Relaxed structures from a DFT study of an O vacancy in amorphous Ga2O3

They can include metastable forms and reference structures, such as a clean host or a free molecule. Learned potentials proposed many of the starting structures, and made any amorphous part.

A periodic cell (Ga72O107, charge +2), relaxed in r2SCAN:
179
Lattice="12.8193 0 0 0 12.8193 0 0 0 12.8193" pbc="T T T"
O 11.801 9.539 0.048
O 3.859 7.984 0.246
O 2.638 12.602 0.261
Ga 11.54 4.074 0.394
O 6.593 8.696 0.428
O 10.707 2.377 0.456
O 8.143 3.852 0.497
O 5.901 12.742 0.522
Ga 6.487 1.672 0.586
O 1.611 9.916 0.553
O 9.499 11.63 0.566
O 0.382 7.458 0.654
Ga 1.536 1.174 0.753
Ga 1.909 4.675 0.813
Ga 4.766 6.467 0.938
Ga 3.129 10.977 1.04
O 6.596 5.62 1.3
O 1.983 2.836 1.445
O 12.777 0.333 1.473
O 8.806 7.747 1.504
Ga 10.516 6.953 1.569
O 3.6 5.316 1.743
Ga 0.099 9.079 1.723
O 10.879 5.155 1.792
Ga 11.365 1.445 1.902
O 4.771 10.645 2.087
Ga 7.155 7.192 2.162
O 6.617 2.31 2.287
Ga 7.33 4.039 2.252
Ga 9.162 12.027 2.332
Ga 5.577 12.317 2.448
O 1.079 5.078 2.532
O 12.129 2.999 2.596
O 5.365 7.536 2.566
O 11.434 8.142 2.601
O 4.383 0.985 2.729
O 12.32 10.545 2.774
O 1.534 8.4 2.944
O 2.353 11.338 2.865
O 7.379 12.097 2.933
O 9.947 0.791 2.955
Ga 0.523 12.105 3.048
Ga 1.212 3.157 3.101
Ga 5.221 9.266 3.247
O 1.647 0.99 3.41
O 8.824 3.985 3.359
Ga 10.775 4.071 3.428
Ga 5.114 2.545 3.509
Ga 4.101 5.195 3.534
Ga 1.396 6.618 3.508
O 5.797 4.371 3.569
O 9.472 10.721 3.575
O 7.819 6.66 3.817
Ga 10.929 9.525 3.792
Ga 3.209 0.032 3.959
O 6.937 9.41 4.041
O 3.427 3.479 4.062
Ga 2.238 9.699 4.083
O 12.397 0.108 4.502
O 2.974 6.307 4.49
Ga 7.804 11.002 4.495
O 4.905 12.1 4.461
O 4.001 9.332 4.609
Ga 8.583 5.221 4.706
O 10.465 5.445 4.744
Ga 9.718 1.31 4.817
O 10.913 2.742 4.903
Ga 8.065 8.141 4.876
O 9.883 8.271 4.928
O 1.006 3.115 4.951
O 0.416 6.796 5.115
O 1.328 10.832 5.122
Ga 0.882 1.227 5.268
O 5.662 2.098 5.272
O 11.568 10.035 5.51
Ga 5.807 0.298 5.687
Ga 2.632 3.615 5.75
O 2.568 0.558 5.768
O 8.374 2.151 5.753
Ga 11.782 11.832 5.833
O 7.416 12.246 5.823
Ga 11.635 6.314 5.878
O 10.095 12.627 5.897
O 7.447 4.996 6.077
Ga 6.417 3.446 6.3
Ga 1.917 6.809 6.335
O 2.248 8.61 6.343
O 8.552 10.037 6.29
Ga 11.641 3.155 6.536
O 7.27 7.694 6.49
Ga 4.033 9.196 6.529
Ga 10.334 9.192 6.623
O 12.342 4.813 6.795
O 0.025 1.787 6.927
O 2.353 5.069 6.886
Ga 1.348 10.4 6.895
O 5.094 4.669 6.978
Ga 6.147 6.253 6.99
O 5.598 10.09 7.088
O 3.284 2.72 7.24
O 10.924 7.447 7.22
Ga 8.855 11.854 7.172
O 0.101 11.87 7.282
O 5.014 0.267 7.41
O 4.707 7.556 7.352
Ga 7.23 9.312 7.442
Ga 3.219 0.883 7.481
Ga 8.777 2.236 7.532
O 3.077 10.786 7.56
O 10.358 3.107 7.926
O 7.167 2.998 7.994
O 10.339 10.562 8.031
O 0.968 6.841 8.097
Ga 5.615 11.558 8.237
O 8.951 0.565 8.278
Ga 3.606 4.307 8.308
Ga 0.615 5.037 8.349
O 0.488 9.735 8.466
O 7.466 11.255 8.487
Ga 0.268 1.151 8.648
O 6.587 5.998 8.827
Ga 11.986 11.054 8.844
O 2.082 0.723 8.989
Ga 10.959 6.772 8.954
O 7.889 8.839 9.118
O 11.712 0.087 9.249
Ga 4.384 7.557 9.191
O 1.828 4.093 9.349
Ga 6.635 4.167 9.312
Ga 0.966 8.191 9.34
O 11.795 5.151 9.359
O 2.924 8.658 9.425
Ga 3.082 10.483 9.395
O 3.698 5.89 9.462
O 4.901 3.509 9.62
O 9.303 6.443 9.628
Ga 10.972 3.498 9.736
Ga 10.038 0.53 9.756
O 12.584 2.585 9.787
O 4.732 11.237 9.787
Ga 7.449 7.219 9.907
O 11.947 7.834 10.064
Ga 8.137 10.458 10.086
O 9.774 2.186 10.452
O 5.627 8.156 10.45
O 1.941 11.298 10.618
O 7.691 4.256 10.793
O 12.013 10.848 10.786
O 9.422 11.906 10.766
Ga 1.152 3.22 10.944
Ga 2.422 0.228 10.976
O 4.252 0.719 11.005
Ga 4.463 2.541 11.143
Ga 3.556 5.279 11.169
O 1.14 8.542 11.227
O 6.95 11.312 11.337
Ga 9.458 5.844 11.36
O 9.124 9.499 11.501
O 2.993 3.551 11.634
O 10.409 4.307 11.621
Ga 5.191 11.966 11.62
O 1.286 1.471 11.703
O 7.866 6.773 11.71
Ga 0.739 10.34 11.721
Ga 12.104 7.864 11.923
O 5.14 5.681 12.042
Ga 10.563 10.636 11.977
Ga 5.171 8.934 12.112
Ga 9.186 2.769 12.165
Ga 8.201 12.311 12.23
Ga 6.709 4.671 12.33
O 2.271 5.986 12.278
O 4.242 10.533 12.281
O 5.69 2.97 12.415
O 8.074 1.266 12.501
O 0.382 4.134 12.466
O 10.578 6.941 12.484
Ga 8.271 8.356 12.648
Ga 2.059 7.803 12.714

A periodic cell (Ga72O107, charge +2), relaxed in HSE06:
179
Lattice="12.8193 0 0 0 12.8193 0 0 0 12.8193" pbc="T T T"
O 11.804 9.544 0.035
O 3.853 7.973 0.234
O 2.631 12.606 0.265
Ga 11.528 4.092 0.381
O 6.587 8.715 0.408
O 10.705 2.396 0.463
O 8.129 3.841 0.493
O 1.609 9.922 0.549
O 5.883 12.755 0.526
Ga 6.491 1.672 0.585
O 0.383 7.47 0.65
O 9.507 11.645 0.558
Ga 1.533 1.179 0.749
Ga 1.9 4.678 0.827
Ga 4.767 6.468 0.944
Ga 3.123 10.983 1.038
O 6.598 5.62 1.301
O 12.776 0.353 1.479
O 1.965 2.839 1.451
O 8.796 7.737 1.489
Ga 10.512 6.96 1.558
O 3.598 5.325 1.748
Ga 0.1 9.084 1.721
O 10.883 5.165 1.79
Ga 11.362 1.458 1.9
O 4.756 10.655 2.097
Ga 7.325 4.036 2.249
Ga 7.161 7.18 2.167
O 6.614 2.312 2.282
Ga 9.159 12.033 2.323
Ga 5.573 12.323 2.443
O 1.085 5.08 2.544
O 5.379 7.556 2.546
O 12.114 3.004 2.612
O 11.419 8.16 2.581
O 4.39 0.992 2.743
O 12.325 10.55 2.768
O 2.347 11.342 2.873
O 7.377 12.098 2.92
O 9.957 0.786 2.954
O 1.523 8.399 2.954
Ga 0.522 12.111 3.042
Ga 1.187 3.157 3.102
Ga 5.219 9.273 3.248
O 1.647 0.987 3.413
O 8.82 4.01 3.352
Ga 10.763 4.08 3.431
Ga 5.126 2.546 3.522
Ga 4.094 5.18 3.532
Ga 1.407 6.619 3.521
O 5.793 4.37 3.554
O 9.463 10.723 3.559
O 7.818 6.675 3.826
Ga 10.919 9.53 3.78
Ga 3.212 0.04 3.958
O 6.93 9.421 4.049
O 3.447 3.476 4.084
Ga 2.238 9.707 4.073
O 12.413 0.098 4.51
O 2.982 6.3 4.486
Ga 7.801 11.01 4.48
O 4.907 12.113 4.46
O 3.994 9.327 4.607
Ga 8.577 5.233 4.706
Ga 9.738 1.298 4.82
O 10.46 5.442 4.755
O 10.913 2.743 4.908
O 1.02 3.104 4.95
Ga 8.056 8.155 4.884
O 9.87 8.282 4.921
O 0.42 6.779 5.124
O 1.326 10.805 5.136
Ga 0.891 1.22 5.269
O 5.684 2.099 5.28
O 11.557 10.032 5.492
Ga 5.813 0.296 5.689
O 8.395 2.132 5.75
O 2.574 0.558 5.769
Ga 2.634 3.616 5.754
Ga 11.793 11.817 5.83
O 7.418 12.238 5.816
Ga 11.642 6.297 5.886
O 10.106 12.612 5.889
O 7.435 4.997 6.066
Ga 6.408 3.454 6.315
Ga 1.911 6.801 6.347
O 8.552 10.031 6.296
O 2.261 8.59 6.367
Ga 11.644 3.142 6.539
O 7.266 7.699 6.493
Ga 4.036 9.188 6.531
Ga 10.335 9.189 6.609
O 12.347 4.798 6.801
O 0.031 1.78 6.927
O 2.363 5.068 6.887
Ga 1.358 10.386 6.904
O 5.099 4.671 6.997
Ga 6.15 6.256 7
O 5.597 10.085 7.096
O 3.282 2.722 7.243
O 10.927 7.441 7.213
Ga 8.861 11.847 7.162
O 0.101 11.85 7.281
O 5.011 0.257 7.405
O 4.718 7.558 7.366
Ga 7.23 9.316 7.446
Ga 3.222 0.889 7.478
Ga 8.78 2.228 7.523
O 3.08 10.766 7.571
O 10.363 3.089 7.926
O 7.181 3.006 7.992
O 10.349 10.557 8.014
O 0.967 6.83 8.107
Ga 5.612 11.553 8.238
O 8.963 0.56 8.269
Ga 3.603 4.307 8.314
Ga 0.604 5.034 8.361
O 0.489 9.728 8.469
O 7.465 11.259 8.483
Ga 0.272 1.152 8.648
O 6.599 5.997 8.828
Ga 11.987 11.05 8.837
Ga 10.959 6.775 8.95
O 2.082 0.719 8.982
O 7.865 8.852 9.13
O 11.721 0.085 9.244
Ga 4.374 7.549 9.195
Ga 6.634 4.168 9.309
O 11.777 5.144 9.348
Ga 0.967 8.188 9.34
O 1.821 4.097 9.353
O 2.921 8.652 9.438
Ga 3.088 10.475 9.402
O 3.706 5.879 9.478
O 4.907 3.498 9.612
O 9.306 6.463 9.628
Ga 10.048 0.531 9.743
Ga 10.973 3.489 9.731
O 12.589 2.587 9.786
O 4.733 11.236 9.789
Ga 7.442 7.225 9.907
O 11.957 7.816 10.066
Ga 8.126 10.47 10.087
O 9.788 2.18 10.46
O 5.612 8.145 10.453
O 1.948 11.295 10.624
O 7.68 4.268 10.792
O 12.015 10.848 10.782
O 9.43 11.91 10.754
Ga 1.154 3.221 10.948
Ga 2.422 0.225 10.975
O 4.246 0.714 11.008
Ga 4.466 2.534 11.131
Ga 3.555 5.272 11.183
O 1.138 8.54 11.229
O 6.956 11.349 11.33
Ga 9.456 5.857 11.352
O 9.111 9.52 11.51
O 2.998 3.542 11.62
O 10.394 4.314 11.619
Ga 5.193 11.971 11.629
O 1.293 1.472 11.701
O 7.873 6.789 11.701
Ga 0.739 10.335 11.716
Ga 12.104 7.871 11.923
Ga 10.565 10.636 11.969
O 5.135 5.667 12.058
Ga 5.16 8.93 12.108
Ga 9.186 2.771 12.168
Ga 8.225 12.323 12.211
Ga 6.699 4.655 12.329
O 2.268 5.975 12.289
O 4.249 10.537 12.287
O 5.693 2.955 12.4
O 8.076 1.267 12.504
O 0.377 4.13 12.471
O 10.586 6.939 12.479
Ga 8.258 8.366 12.644
Ga 2.054 7.794 12.708

A periodic cell (Ga72O107, charge +2), relaxed in r2SCAN:
179
Lattice="12.8193 0 0 0 12.8193 0 0 0 12.8193" pbc="T T T"
O 11.789 9.617 0.165
Ga 11.57 3.986 0.279
O 10.886 2.274 0.362
O 8.67 10.881 0.41
O 8.021 3.282 0.5
O 3.13 12.429 0.499
O 5.894 0.012 0.592
Ga 6.794 1.683 0.58
O 3.392 8.278 0.599
O 1.483 10.075 0.751
Ga 3.332 10.375 0.834
Ga 1.883 0.985 0.858
Ga 4.421 6.745 0.937
O 10.658 12.307 0.895
Ga 2.018 4.556 0.97
O 0.273 7.355 0.973
O 6.97 5.325 1.338
O 8.507 8.21 1.323
Ga 11.31 6.82 1.379
O 0.291 0.227 1.512
O 2.196 2.72 1.528
Ga 11.386 1.085 1.709
O 11.078 5.032 1.729
O 3.72 5.335 1.909
Ga 0.054 9.09 1.852
Ga 7.4 6.986 1.96
Ga 9.166 11.96 2.015
O 5.634 7.633 2.094
O 4.697 10.588 2.17
Ga 5.595 12.236 2.304
O 6.571 2.148 2.371
Ga 7.441 3.822 2.397
O 12.213 2.685 2.615
O 11.332 8.132 2.643
O 1.16 4.922 2.663
O 7.348 12.042 2.838
O 9.865 0.804 2.952
O 12.352 10.464 3.002
O 1.481 8.258 3.07
Ga 5.325 9.137 3.12
Ga 0.518 12.065 3.084
O 4.52 0.581 3.245
Ga 1.253 2.877 3.153
O 9.033 3.929 3.336
Ga 11 3.916 3.367
O 9.481 10.778 3.492
O 2.163 11.221 3.501
O 1.73 0.961 3.576
Ga 1.571 6.456 3.622
Ga 5.216 2.291 3.702
Ga 4.298 4.981 3.662
O 7.897 6.601 3.715
O 6.002 4.171 3.751
Ga 10.799 9.487 3.814
O 6.906 9.437 4.052
Ga 2.256 9.491 4.127
O 3.594 3.286 4.159
Ga 3.136 12.649 4.3
O 4.051 8.984 4.412
Ga 7.835 11.04 4.35
Ga 8.923 5.3 4.591
O 10.81 5.453 4.602
O 3.17 6.146 4.574
O 12.448 12.804 4.596
Ga 9.639 1.359 4.712
Ga 7.959 8.095 4.792
O 10.914 2.723 4.958
O 1.111 3.052 5.037
O 9.755 8.259 4.958
O 0.786 6.797 5.326
O 4.451 11.658 5.296
Ga 0.798 1.215 5.402
O 5.666 1.838 5.462
O 11.469 9.995 5.581
O 7.281 12.178 5.734
O 8.338 2.184 5.78
Ga 2.786 3.392 5.848
Ga 11.537 11.81 5.816
Ga 11.904 6.303 5.87
O 9.932 12.672 5.907
O 2.349 0.368 6.01
O 7.921 4.927 6.049
O 2.21 9.715 5.985
Ga 5.624 0.068 6.055
Ga 6.659 3.335 6.124
Ga 4.17 9.847 6.09
O 7.033 7.701 6.346
Ga 2.436 6.628 6.425
O 8.562 10.07 6.373
O 5.322 4.623 6.526
Ga 11.579 3.207 6.58
Ga 10.237 9.094 6.677
O 12.411 4.796 6.845
Ga 6.522 5.989 6.782
O 12.707 1.807 7.003
O 2.481 4.848 7.001
O 10.958 7.353 7.145
O 3.868 7.596 7.078
Ga 8.58 11.928 7.081
Ga 1.322 10.763 7.173
O 5.464 9.978 7.286
O 12.683 11.837 7.259
O 3.329 2.486 7.39
Ga 7.117 9.327 7.426
Ga 8.782 2.289 7.575
Ga 3.136 0.596 7.712
O 5.091 0.244 7.852
O 7.203 3.082 8.012
O 10.358 3.122 8.02
O 2.825 11.461 7.989
O 1.14 6.842 8.161
O 8.746 0.579 8.258
Ga 0.625 5.078 8.409
O 10.315 10.281 8.376
Ga 3.438 4.077 8.502
O 7.546 11.129 8.558
O 6.594 5.947 8.65
O 0.589 9.902 8.692
Ga 12.792 1.293 8.751
O 8.099 8.612 8.846
Ga 10.87 6.684 8.888
Ga 4.115 7.509 8.894
Ga 11.912 11.052 9.029
O 1.741 0.832 9.063
Ga 5.969 11.999 9.102
O 11.476 0.091 9.193
Ga 6.627 4.205 9.332
O 1.715 3.962 9.406
O 11.815 5.159 9.399
Ga 0.888 8.198 9.405
O 3.665 5.807 9.493
Ga 2.977 10.462 9.516
O 4.905 3.486 9.635
O 9.272 6.253 9.622
O 2.805 8.649 9.581
Ga 8.876 10.111 9.726
Ga 9.796 0.489 9.774
Ga 7.407 7.173 9.809
O 11.813 7.954 9.82
O 4.766 10.765 9.752
Ga 10.865 3.572 9.872
O 5.557 7.988 10.017
O 12.422 2.561 10.076
O 9.591 2.174 10.443
O 9.303 11.82 10.748
Ga 2.112 0.264 10.774
O 3.921 0.753 10.857
O 7.512 4.59 10.907
Ga 5.514 9.568 10.94
O 2.008 11.262 10.907
O 6.338 12.557 10.864
O 12.015 11.06 10.964
Ga 4.417 2.502 11.133
Ga 1.137 3.175 11.079
Ga 3.613 5.337 11.249
O 9.803 9.347 11.292
O 7.277 9.973 11.294
Ga 9.288 5.892 11.441
O 0.863 8.526 11.351
O 7.891 7.185 11.638
Ga 11.431 8.345 11.584
O 3.017 3.595 11.653
O 10.295 4.299 11.657
O 1.329 1.426 11.906
Ga 0.632 10.36 11.917
Ga 7.762 11.961 11.93
Ga 4.727 12.347 12.051
Ga 9.281 2.396 12.269
O 5.11 5.786 12.258
O 4.574 10.478 12.263
Ga 10.566 11.038 12.326
O 5.665 2.821 12.408
O 10.647 6.887 12.441
Ga 6.576 4.534 12.488
O 2.389 5.976 12.492
Ga 8.357 8.913 12.492
O 0.477 4.134 12.556
O 8.278 0.819 12.659
Ga 1.752 7.688 12.767

A periodic cell (Ga72O107, charge +2), relaxed in HSE06:
179
Lattice="12.8193 0 0 0 12.8193 0 0 0 12.8193" pbc="T T T"
O 11.788 9.615 0.153
Ga 11.553 3.996 0.271
O 10.87 2.289 0.377
O 8.687 10.893 0.394
O 8.016 3.276 0.483
O 3.116 12.431 0.498
O 5.869 0.031 0.591
Ga 6.785 1.687 0.571
O 3.386 8.271 0.6
O 1.481 10.072 0.745
Ga 3.324 10.387 0.825
Ga 1.872 0.989 0.86
O 10.657 12.319 0.885
Ga 1.993 4.562 1.001
Ga 4.407 6.742 0.953
O 0.275 7.368 0.982
O 7 5.328 1.32
O 8.461 8.232 1.313
Ga 11.319 6.827 1.376
O 0.285 0.243 1.533
O 2.174 2.724 1.537
Ga 11.38 1.092 1.712
O 11.091 5.042 1.726
O 3.701 5.343 1.928
Ga 0.054 9.096 1.853
Ga 7.39 6.987 1.957
Ga 9.171 11.961 2.004
O 5.624 7.625 2.105
O 4.699 10.591 2.154
Ga 5.589 12.245 2.294
O 6.58 2.151 2.36
Ga 7.448 3.824 2.381
O 12.203 2.689 2.632
O 11.321 8.15 2.625
O 1.154 4.928 2.688
O 7.345 12.041 2.815
O 9.874 0.799 2.958
O 12.354 10.47 2.997
O 1.472 8.259 3.097
Ga 5.326 9.142 3.109
Ga 0.52 12.069 3.092
O 4.529 0.591 3.248
Ga 1.235 2.867 3.162
O 9.039 3.948 3.322
Ga 10.998 3.927 3.368
O 9.474 10.781 3.478
O 2.162 11.228 3.514
O 1.729 0.961 3.579
Ga 1.577 6.458 3.644
Ga 5.234 2.301 3.699
O 5.999 4.176 3.711
Ga 4.296 4.976 3.669
O 7.909 6.614 3.707
Ga 10.794 9.495 3.805
O 6.904 9.445 4.047
Ga 2.259 9.497 4.133
O 3.615 3.284 4.179
Ga 7.829 11.049 4.325
Ga 3.136 12.666 4.293
O 4.058 9.018 4.406
Ga 8.93 5.312 4.58
O 10.816 5.457 4.604
O 3.177 6.146 4.581
O 12.463 12.8 4.61
Ga 9.655 1.358 4.717
Ga 7.959 8.105 4.783
O 9.75 8.274 4.949
O 10.911 2.732 4.966
O 1.13 3.036 5.045
O 0.798 6.782 5.348
O 4.463 11.695 5.29
Ga 0.807 1.208 5.416
O 5.698 1.849 5.454
O 11.46 10 5.569
O 7.284 12.17 5.722
O 8.353 2.183 5.783
Ga 11.543 11.807 5.82
Ga 2.802 3.377 5.86
Ga 11.915 6.29 5.88
O 9.938 12.665 5.899
O 2.364 0.379 6.01
O 7.941 4.936 6.039
O 2.236 9.74 5.987
Ga 5.643 0.091 6.053
Ga 6.683 3.345 6.125
Ga 4.185 9.921 6.06
O 7.047 7.703 6.337
Ga 2.459 6.598 6.433
O 8.569 10.066 6.385
O 5.356 4.631 6.481
Ga 11.582 3.196 6.589
Ga 10.24 9.093 6.664
Ga 6.537 5.994 6.773
O 12.412 4.784 6.854
O 12.706 1.795 7.01
O 2.495 4.826 7.01
O 10.962 7.353 7.14
O 3.879 7.534 7.108
Ga 8.579 11.926 7.068
Ga 1.328 10.749 7.189
O 5.465 9.966 7.267
O 12.685 11.812 7.259
O 3.332 2.478 7.406
Ga 7.116 9.324 7.414
Ga 8.787 2.287 7.576
Ga 3.138 0.592 7.716
O 5.095 0.233 7.846
O 7.216 3.093 8.009
O 10.362 3.11 8.026
O 2.818 11.465 8.003
O 8.768 0.577 8.246
O 1.137 6.827 8.185
Ga 0.606 5.078 8.427
O 10.323 10.263 8.379
Ga 3.406 4.063 8.531
O 7.55 11.14 8.549
O 6.594 5.949 8.64
O 0.584 9.889 8.694
Ga 12.798 1.29 8.76
Ga 10.869 6.691 8.886
Ga 4.104 7.485 8.914
O 8.065 8.626 8.859
Ga 11.912 11.04 9.03
O 1.744 0.83 9.07
Ga 5.97 11.99 9.099
O 11.491 0.081 9.198
Ga 6.615 4.21 9.321
O 1.691 3.957 9.413
O 11.792 5.155 9.391
Ga 0.892 8.191 9.412
O 3.653 5.789 9.529
Ga 2.984 10.457 9.522
O 4.903 3.474 9.621
O 9.271 6.278 9.62
O 2.803 8.65 9.57
Ga 8.881 10.112 9.711
O 4.774 10.75 9.739
Ga 9.808 0.483 9.763
Ga 7.395 7.172 9.81
O 11.82 7.939 9.835
Ga 10.865 3.563 9.876
O 5.543 7.975 10.038
O 12.421 2.558 10.079
O 9.606 2.158 10.453
O 9.303 11.817 10.732
Ga 2.117 0.26 10.778
O 3.922 0.751 10.866
O 7.493 4.602 10.895
Ga 5.513 9.565 10.939
O 2.001 11.261 10.9
O 6.332 12.54 10.863
O 12.011 11.045 10.963
Ga 4.421 2.5 11.124
Ga 1.13 3.168 11.093
Ga 3.599 5.326 11.28
O 9.791 9.349 11.284
O 7.264 9.976 11.31
Ga 9.29 5.902 11.431
O 0.877 8.519 11.353
O 3.014 3.58 11.636
O 10.291 4.308 11.647
O 7.892 7.184 11.63
Ga 11.412 8.351 11.582
O 1.329 1.419 11.907
Ga 0.632 10.345 11.908
Ga 7.77 11.957 11.911
Ga 4.726 12.344 12.05
O 4.552 10.481 12.246
Ga 9.276 2.378 12.271
O 5.094 5.776 12.284
Ga 10.566 11.037 12.327
O 5.666 2.827 12.395
O 10.639 6.896 12.447
Ga 6.574 4.537 12.48
O 2.371 5.962 12.514
Ga 8.349 8.911 12.479
O 8.259 0.817 12.646
O 0.466 4.124 12.565
Ga 1.751 7.684 12.772

A periodic cell (Ga72O107), relaxed in r2SCAN:
179
Lattice="12.8193 0 0 0 12.8193 0 0 0 12.8193" pbc="T T T"
O 3.89 7.87 0.071
Ga 8.308 9.433 0.127
O 12.103 9.716 0.123
Ga 6.132 1.863 0.279
O 10.589 2.306 0.297
Ga 11.508 3.893 0.323
O 2.789 12.611 0.313
O 8.169 3.982 0.513
O 5.751 0.042 0.597
O 1.797 9.775 0.609
Ga 1.646 1.162 0.737
O 8.156 11.201 0.727
Ga 1.863 4.641 0.896
O 10.528 12.251 0.926
Ga 4.794 6.448 0.962
O 0.553 7.312 1
Ga 3.179 10.97 1.082
Ga 11.55 6.836 1.335
O 0.112 0.358 1.448
O 6.615 5.679 1.378
O 8.604 8.251 1.423
O 2.04 2.824 1.493
Ga 11.198 1.131 1.612
O 11.023 5.11 1.678
Ga 0.266 9.137 1.79
O 3.576 5.457 1.888
O 6.296 2.499 2.015
Ga 7.367 7.203 2.118
O 5.619 7.851 2.114
O 4.843 10.732 2.058
Ga 7.291 4.043 2.212
Ga 9.1 12.026 2.184
O 12.04 2.815 2.459
O 11.515 8.196 2.544
Ga 5.611 12.418 2.459
O 1.054 5.013 2.613
O 4.359 0.958 2.88
O 12.445 10.556 2.851
O 2.384 11.329 2.897
O 9.834 0.829 2.967
Ga 0.531 12.173 3.023
Ga 1.054 3.001 3.074
O 1.594 8.417 3.071
Ga 5.365 9.354 3.144
O 7.345 12.264 3.089
O 8.813 3.963 3.299
Ga 10.774 3.956 3.32
O 1.637 0.981 3.472
Ga 5.086 2.56 3.527
Ga 1.467 6.607 3.51
O 9.479 10.76 3.515
Ga 4.111 5.152 3.645
O 5.828 4.394 3.658
Ga 10.934 9.553 3.717
O 7.831 6.68 3.822
O 6.975 9.454 4.085
Ga 2.333 9.732 4.097
Ga 3.193 12.798 4.067
O 3.459 3.459 4.151
O 4.08 9.074 4.406
O 12.403 0.045 4.549
Ga 7.86 11.063 4.475
Ga 8.641 5.223 4.636
O 10.522 5.394 4.642
O 3.012 6.315 4.571
O 4.834 11.997 4.585
Ga 9.697 1.262 4.779
O 10.894 2.716 4.872
O 0.961 3.079 4.942
Ga 8.105 8.17 4.89
O 9.926 8.268 4.857
O 0.458 6.794 5.127
O 5.75 2.035 5.22
Ga 0.831 1.194 5.321
O 1.631 10.869 5.261
O 11.616 10.023 5.451
Ga 5.82 0.253 5.686
O 2.518 0.566 5.82
O 8.394 2.104 5.812
Ga 2.58 3.535 5.785
Ga 11.65 6.279 5.806
Ga 11.73 11.802 5.884
O 7.417 12.189 5.878
O 10.058 12.611 5.944
O 7.581 4.907 6.065
Ga 4.238 8.681 6.214
Ga 6.589 3.308 6.281
O 8.578 9.952 6.297
Ga 1.916 6.78 6.373
Ga 11.594 3.168 6.496
O 7.298 7.624 6.486
O 2.427 8.573 6.456
Ga 10.381 9.173 6.559
O 12.337 4.805 6.78
O 12.786 1.808 6.945
O 2.353 5.014 6.917
O 5.482 9.849 6.875
O 5.224 4.484 7.035
Ga 6.323 6.058 7.04
Ga 1.531 10.555 7.021
O 10.896 7.398 7.138
Ga 8.806 11.759 7.247
O 3.231 2.624 7.27
O 4.763 7.224 7.276
O 0.111 11.888 7.291
O 4.997 0.246 7.407
Ga 7.204 9.274 7.429
Ga 3.164 0.752 7.545
Ga 8.83 2.1 7.598
O 10.357 3.097 7.911
O 10.421 10.545 7.944
O 3.099 11.238 7.9
O 7.22 2.863 8.019
Ga 5.247 11.34 7.96
O 0.952 6.826 8.117
Ga 3.652 4.146 8.32
Ga 0.612 5.008 8.35
O 7.209 11.106 8.326
O 8.941 0.435 8.377
O 0.634 9.8 8.5
Ga 0.155 1.205 8.671
O 6.749 5.807 8.872
Ga 10.929 6.81 8.896
Ga 12.008 11.038 8.854
O 1.945 0.776 9.016
Ga 4.282 7.364 9.073
O 7.59 8.794 9.191
O 11.685 0.063 9.293
Ga 6.612 3.973 9.338
O 11.769 5.209 9.329
O 2.913 8.556 9.336
O 1.77 4.017 9.363
Ga 0.931 8.191 9.357
O 3.695 5.697 9.473
Ga 3.128 10.351 9.543
O 4.887 3.347 9.675
Ga 10.916 3.574 9.746
O 4.986 10.599 9.665
O 9.343 6.629 9.768
Ga 10.032 0.559 9.861
O 12.489 2.594 9.863
O 11.825 8.088 9.858
Ga 7.374 7.154 10.016
Ga 6.915 10.348 10.089
O 9.67 2.278 10.347
O 5.453 7.753 10.417
O 2.003 11.221 10.72
Ga 2.327 0.22 10.836
O 4.152 0.552 10.796
O 12.069 10.77 10.79
O 7.503 3.876 10.913
Ga 1.156 3.158 10.962
O 6.754 11.985 11.002
Ga 3.604 5.088 11.196
O 1.157 8.45 11.224
O 9.587 12.246 11.189
Ga 4.612 2.375 11.276
Ga 9.611 6.065 11.509
Ga 11.303 8.64 11.541
O 3.036 3.368 11.623
O 10.357 4.384 11.588
O 1.24 1.391 11.717
O 7.828 6.58 11.774
O 6.848 9.388 11.81
O 9.741 9.64 11.792
Ga 0.818 10.218 11.806
Ga 5.078 12.11 11.839
Ga 5.051 8.887 11.864
Ga 8.991 2.84 12.045
O 5.135 5.393 12.193
O 4.241 10.519 12.236
Ga 10.8 11.2 12.224
Ga 8.048 12.466 12.203
Ga 6.958 5.005 12.312
O 2.313 5.835 12.311
O 10.847 7.066 12.438
O 0.388 4.042 12.49
O 7.9 1.407 12.59
Ga 1.999 7.648 12.673
